Relaxed surfaces of Ni2B (I4/mcm)

Miller indices refer to the conventional cell with roughly a = 5.0 Å, c = 4.2 Å. A slab's termination, or an adsorbate's site, needn't be the most stable one. Unless it was free, the lattice is the bulk crystal's, which may come from another functional.

A (211) slab with H added as an adsorbate (B16HNi32), relaxed in r2SCAN with the first 24 atoms held:
49
Lattice="3.272 6.4342 0 -4.8714 6.4342 0 0 0 20.8144" pbc="T T F"
B -2.377 4.146 5.951
B 1.695 4.146 5.951
Ni -0.345 4.491 6.145
Ni -4.413 7.277 6.068
Ni -0.341 7.277 6.068
Ni -1.145 10.925 6.145
Ni -1.482 2.339 6.22
Ni -2.282 8.774 6.22
B 0.607 2.779 6.465
Ni -2.384 6.072 6.54
Ni 1.687 6.072 6.54
B -0.193 9.213 6.465
B -0.57 1.088 7.736
B -1.369 7.522 7.736
Ni -2.49 4.123 7.945
Ni 1.582 4.123 7.945
Ni -0.398 5.714 8.163
Ni -3.359 7.87 8.174
Ni 0.712 7.87 8.174
Ni -1.198 12.148 8.163
Ni -0.479 3.047 8.468
Ni -1.279 9.481 8.468
B -2.402 6.083 8.623
B 1.669 6.083 8.623
B 0.509 4.489 9.696
B -0.288 10.934 9.692
Ni -1.406 7.531 9.844
Ni -0.616 1.104 9.864
Ni -1.495 4.874 10.149
Ni -3.403 9.137 10.139
Ni 0.681 9.142 10.147
Ni -2.295 11.292 10.152
Ni 0.596 6.433 10.374
Ni -3.478 6.47 10.37
B -0.529 3.069 10.549
B -1.315 9.495 10.584
Ni 0.492 4.513 11.822
B -2.49 7.818 11.817
B 1.578 7.805 11.816
Ni -0.289 10.953 11.768
Ni 0.405 1.843 12.143
Ni -0.395 8.251 12.09
Ni -1.545 6.111 12.166
Ni 2.544 6.107 12.152
Ni -1.534 3.302 12.266
Ni -2.33 9.745 12.251
B -3.58 6.453 12.362
B 0.496 6.452 12.367
H -0.015 3.33 12.987

A (211) slab with H added as an adsorbate (B16HNi32), relaxed in r2SCAN with the first 24 atoms held:
49
Lattice="3.272 6.4342 0 -4.8714 6.4342 0 0 0 20.8144" pbc="T T F"
B -2.377 4.146 5.951
B 1.695 4.146 5.951
Ni -0.345 4.491 6.145
Ni -4.413 7.277 6.068
Ni -0.341 7.277 6.068
Ni -1.145 10.925 6.145
Ni -1.482 2.339 6.22
Ni -2.282 8.774 6.22
B 0.607 2.779 6.465
Ni -2.384 6.072 6.54
Ni 1.687 6.072 6.54
B -0.193 9.213 6.465
B -0.57 1.088 7.736
B -1.369 7.522 7.736
Ni -2.49 4.123 7.945
Ni 1.582 4.123 7.945
Ni -0.398 5.714 8.163
Ni -3.359 7.87 8.174
Ni 0.712 7.87 8.174
Ni -1.198 12.148 8.163
Ni -0.479 3.047 8.468
Ni -1.279 9.481 8.468
B -2.402 6.083 8.623
B 1.669 6.083 8.623
B 0.514 4.505 9.687
B -0.283 10.934 9.684
Ni -0.61 1.1 9.843
Ni -1.417 7.531 9.852
Ni -3.402 9.142 10.134
Ni 0.679 9.143 10.136
Ni -1.492 4.876 10.151
Ni -2.286 11.295 10.152
Ni -3.478 6.459 10.377
Ni 0.597 6.464 10.363
B -0.515 3.067 10.572
B -1.309 9.503 10.586
Ni 0.501 4.508 11.763
B -2.501 7.791 11.814
B 1.574 7.803 11.831
Ni -0.31 10.921 11.771
Ni 0.393 1.807 12.096
Ni 2.519 6.098 12.149
Ni -0.409 8.237 12.087
Ni -1.538 3.292 12.237
Ni -1.51 6.072 12.223
Ni -2.359 9.716 12.246
B -3.574 6.436 12.391
B 0.491 6.433 12.361
H -2.924 5.457 13.102

A (211) slab with CH3 added as an adsorbate (B16CH3Ni32), relaxed in r2SCAN with the first 24 atoms held:
52
Lattice="3.272 6.4342 0 -4.8714 6.4342 0 0 0 20.8144" pbc="T T F"
B -2.377 4.146 5.951
B 1.695 4.146 5.951
Ni -0.345 4.491 6.145
Ni -4.413 7.277 6.068
Ni -0.341 7.277 6.068
Ni -1.145 10.925 6.145
Ni -1.482 2.339 6.22
Ni -2.282 8.774 6.22
B 0.607 2.779 6.465
Ni -2.384 6.072 6.54
Ni 1.687 6.072 6.54
B -0.193 9.213 6.465
B -0.57 1.088 7.736
B -1.369 7.522 7.736
Ni -2.49 4.123 7.945
Ni 1.582 4.123 7.945
Ni -0.398 5.714 8.163
Ni -3.359 7.87 8.174
Ni 0.712 7.87 8.174
Ni -1.198 12.148 8.163
Ni -0.479 3.047 8.468
Ni -1.279 9.481 8.468
B -2.402 6.083 8.623
B 1.669 6.083 8.623
B 0.514 4.513 9.683
B -0.271 10.957 9.678
Ni -0.595 1.091 9.836
Ni -1.408 7.511 9.841
Ni -3.399 9.141 10.12
Ni 0.689 9.157 10.112
Ni -2.28 11.291 10.144
Ni -1.487 4.892 10.164
Ni 0.607 6.466 10.364
B -0.51 3.081 10.548
Ni -3.46 6.461 10.485
B -1.328 9.459 10.579
B -2.461 7.866 11.678
Ni -0.314 10.886 11.726
Ni 0.507 4.517 11.768
B 1.594 7.809 11.859
Ni 0.396 1.823 12.074
Ni 2.54 6.096 12.127
Ni -0.376 8.276 12.074
Ni -1.526 3.309 12.215
Ni -1.497 6.104 12.231
Ni -2.357 9.753 12.245
B 0.521 6.449 12.358
B -3.564 6.444 12.573
C -2.921 6.168 14.026
H -1.806 5.963 14.058
H -3.366 5.304 14.52
H -3.03 7.053 14.656

A (211) slab with CH3 added as an adsorbate (B16CH3Ni32), relaxed in r2SCAN with the first 24 atoms held:
52
Lattice="3.272 6.4342 0 -4.8714 6.4342 0 0 0 20.8144" pbc="T T F"
B -2.377 4.146 5.951
B 1.695 4.146 5.951
Ni -0.345 4.491 6.145
Ni -4.413 7.277 6.068
Ni -0.341 7.277 6.068
Ni -1.145 10.925 6.145
Ni -1.482 2.339 6.22
Ni -2.282 8.774 6.22
B 0.607 2.779 6.465
Ni -2.384 6.072 6.54
Ni 1.687 6.072 6.54
B -0.193 9.213 6.465
B -0.57 1.088 7.736
B -1.369 7.522 7.736
Ni -2.49 4.123 7.945
Ni 1.582 4.123 7.945
Ni -0.398 5.714 8.163
Ni -3.359 7.87 8.174
Ni 0.712 7.87 8.174
Ni -1.198 12.148 8.163
Ni -0.479 3.047 8.468
Ni -1.279 9.481 8.468
B -2.402 6.083 8.623
B 1.669 6.083 8.623
B 0.521 4.516 9.688
B -0.293 10.925 9.69
Ni -0.596 1.083 9.817
Ni -1.396 7.525 9.848
Ni -1.481 4.849 10.14
Ni -3.392 9.145 10.125
Ni 0.67 9.122 10.141
Ni -2.294 11.297 10.144
Ni -3.47 6.456 10.351
Ni 0.606 6.479 10.466
B -0.525 3.032 10.588
B -1.315 9.474 10.606
B 1.649 7.885 11.654
Ni 0.506 4.515 11.771
B -2.496 7.854 11.757
Ni -0.308 10.961 11.775
Ni 0.417 1.849 12.092
Ni -1.585 6.1 12.09
Ni 2.567 6.132 12.111
Ni -0.397 8.295 12.136
Ni -1.54 3.36 12.246
B -3.574 6.475 12.349
Ni -2.358 9.779 12.256
B 0.546 6.46 12.55
C 0.126 7.034 14.001
H -0.295 8.084 14.015
H -0.615 6.427 14.524
H 1.025 7.124 14.615
